Relaxed structures: Im-3m Fe(110) on Fm-3m CaO(100)

10 cells of Fe(110) on 5 of CaO(100), with [1-13] along [001]; the film is strained by +1.5% and −1.8% in the plane and +0.2% along its normal. The learned potential PET-MAD placed the film on the substrate, for up to three pairs of terminations. DFT then relaxed up to 6 Å on each side of the interface, with the rest of the substrate held and the rest of the film rigid, and the same atoms of each slab alone.

The interface (Ca40Fe60O40), relaxed in r2SCAN+rVV10:
140
Lattice="3.3892 3.3892 0 -10.1675 6.7783 0 0 0 43.2" pbc="T T F"
Ca -1.694 1.692 6.678
O -3.39 3.386 6.709
O -0.001 3.386 6.709
Ca -5.083 5.081 6.678
Ca -1.694 5.081 6.678
O -6.779 6.775 6.709
O -3.39 6.775 6.709
Ca -8.472 8.47 6.678
Ca -5.083 8.47 6.678
O -6.779 10.165 6.709
Ca -3.389 3.388 9.044
Ca 0.001 3.388 9.044
Ca 3.39 3.388 9.044
Ca -6.778 6.777 9.044
Ca -3.389 6.777 9.044
O -1.695 1.694 9.054
O 1.694 1.694 9.054
O -5.085 5.084 9.054
O -1.695 5.084 9.054
O -5.085 8.473 9.054
O 0 0 11.436
Ca -1.695 1.695 11.436
Ca 1.695 1.695 11.436
O -3.389 3.389 11.436
O 0 3.389 11.436
Ca -5.084 5.084 11.436
Ca -1.695 5.084 11.436
O -6.778 6.778 11.436
O -3.389 6.778 11.436
Ca -5.084 8.473 11.436
Ca 0 0 13.832
O -1.695 1.695 13.832
O 1.695 1.695 13.832
Ca -3.389 3.389 13.832
Ca 0 3.389 13.832
O -5.084 5.084 13.832
O -1.695 5.084 13.832
Ca -6.778 6.778 13.832
Ca -3.389 6.778 13.832
O -5.084 8.473 13.832
O 0 0 16.229
Ca -1.695 1.695 16.229
Ca 1.695 1.695 16.229
O -3.389 3.389 16.229
O 0 3.389 16.229
Ca -5.084 5.084 16.229
Ca -1.695 5.084 16.229
O -6.778 6.778 16.229
O -3.389 6.778 16.229
Ca -5.084 8.473 16.229
Ca 0 0 18.625
O -1.695 1.695 18.625
O 1.695 1.695 18.625
Ca -3.389 3.389 18.625
Ca 0 3.389 18.625
O -5.084 5.084 18.625
O -1.695 5.084 18.625
Ca -6.778 6.778 18.625
Ca -3.389 6.778 18.625
O -5.084 8.473 18.625
O 0.003 0.003 20.995
Ca -1.697 1.691 21
Ca 1.694 1.7 20.996
O -3.422 3.414 21.041
O -0.006 3.388 20.994
Ca -5.082 5.086 20.993
Ca -1.692 5.074 21.026
O -6.745 6.757 21.037
O -3.387 6.781 21.047
Ca -5.086 8.486 21.023
O -1.699 1.667 23.306
O 1.69 1.722 23.29
O -1.724 5.078 23.313
O -5.046 8.48 23.309
Ca -0.01 0.019 23.393
Ca 0.009 3.369 23.386
Ca -3.384 6.786 23.408
Ca -3.323 3.312 23.475
Ca -6.847 6.865 23.46
O -5.083 5.101 23.727
Fe -5.087 5.134 25.632
Fe 0.009 1.786 26.341
Fe 2.363 2.407 26.308
Fe -1.319 3.864 26.348
Fe 1.045 4.535 26.268
Fe -2.751 5.821 26.332
Fe -4.041 7.917 26.297
Fe -8.838 6.495 26.376
Fe -3.734 3.184 26.505
Fe -6.427 7.14 26.492
Fe -5.571 3.857 28.25
Fe -4.588 6.487 28.242
Fe -0.512 0.421 28.317
Fe -1.851 2.462 28.327
Fe 0.522 3.148 28.312
Fe -8.308 7.881 28.342
Fe -3.183 4.524 28.362
Fe -0.838 5.168 28.363
Fe -6.976 5.815 28.355
Fe -5.935 8.557 28.363
Fe 0.002 1.784 30.338
Fe 2.373 2.461 30.349
Fe 1.022 4.495 30.345
Fe -5.081 5.172 30.327
Fe -2.705 5.866 30.343
Fe -4.069 7.867 30.34
Fe -3.724 3.146 30.351
Fe -1.35 3.816 30.361
Fe -8.813 6.526 30.363
Fe -6.439 7.196 30.35
Fe -0.507 0.428 32.352
Fe -1.863 2.462 32.352
Fe 0.509 3.139 32.352
Fe -5.591 3.817 32.352
Fe -3.219 4.495 32.352
Fe -0.846 5.173 32.352
Fe -6.947 5.851 32.352
Fe -4.574 6.529 32.352
Fe -8.303 7.884 32.352
Fe -5.93 8.562 32.352
Fe 0.001 1.784 34.374
Fe 2.373 2.462 34.374
Fe -3.727 3.139 34.374
Fe -1.355 3.817 34.374
Fe 1.018 4.495 34.374
Fe -5.083 5.173 34.374
Fe -2.71 5.851 34.374
Fe -8.811 6.529 34.374
Fe -6.439 7.207 34.374
Fe -4.066 7.884 34.374
Fe -0.507 0.428 36.396
Fe -1.863 2.462 36.396
Fe 0.509 3.139 36.396
Fe -5.591 3.817 36.396
Fe -3.219 4.495 36.396
Fe -0.846 5.173 36.396
Fe -6.947 5.851 36.396
Fe -4.574 6.529 36.396
Fe -8.303 7.884 36.396
Fe -5.93 8.562 36.396

The strained slab of Im-3m Fe(110) alone (Fe60), relaxed in r2SCAN+rVV10:
60
Lattice="3.3892 3.3892 0 -10.1675 6.7783 0 0 0 24" pbc="T T F"
Fe 0.007 1.855 6.971
Fe 2.379 2.533 6.971
Fe -3.721 3.211 6.971
Fe -1.349 3.889 6.971
Fe 1.023 4.566 6.971
Fe -5.077 5.244 6.971
Fe -2.705 5.922 6.971
Fe -8.805 6.6 6.971
Fe -6.433 7.278 6.971
Fe -4.06 7.956 6.971
Fe -0.502 0.499 8.969
Fe -1.857 2.533 8.969
Fe 0.515 3.211 8.969
Fe -5.585 3.889 8.969
Fe -3.213 4.566 8.969
Fe -0.841 5.244 8.969
Fe -6.941 5.922 8.969
Fe -4.569 6.6 8.969
Fe -8.297 7.956 8.969
Fe -5.924 8.633 8.969
Fe 0.007 1.855 10.991
Fe 2.379 2.533 10.991
Fe -3.721 3.211 10.991
Fe -1.349 3.889 10.991
Fe 1.023 4.566 10.991
Fe -5.077 5.244 10.991
Fe -2.705 5.922 10.991
Fe -8.805 6.6 10.991
Fe -6.433 7.278 10.991
Fe -4.06 7.956 10.991
Fe -0.502 0.499 13.011
Fe -1.857 2.533 13.011
Fe 0.515 3.211 13.011
Fe -5.585 3.889 13.011
Fe -3.213 4.566 13.011
Fe -0.841 5.244 13.011
Fe -6.941 5.922 13.011
Fe -4.569 6.6 13.011
Fe -8.297 7.956 13.011
Fe -5.924 8.633 13.011
Fe 0.007 1.855 15.033
Fe 2.379 2.533 15.033
Fe -3.722 3.211 15.033
Fe -1.349 3.889 15.033
Fe 1.023 4.566 15.033
Fe -5.077 5.244 15.033
Fe -2.705 5.922 15.033
Fe -8.805 6.6 15.033
Fe -6.433 7.278 15.033
Fe -4.06 7.956 15.033
Fe -0.502 0.499 17.056
Fe -1.857 2.533 17.056
Fe 0.515 3.211 17.056
Fe -5.585 3.889 17.056
Fe -3.213 4.566 17.056
Fe -0.841 5.244 17.056
Fe -6.941 5.922 17.056
Fe -4.569 6.6 17.056
Fe -8.297 7.956 17.056
Fe -5.924 8.633 17.056
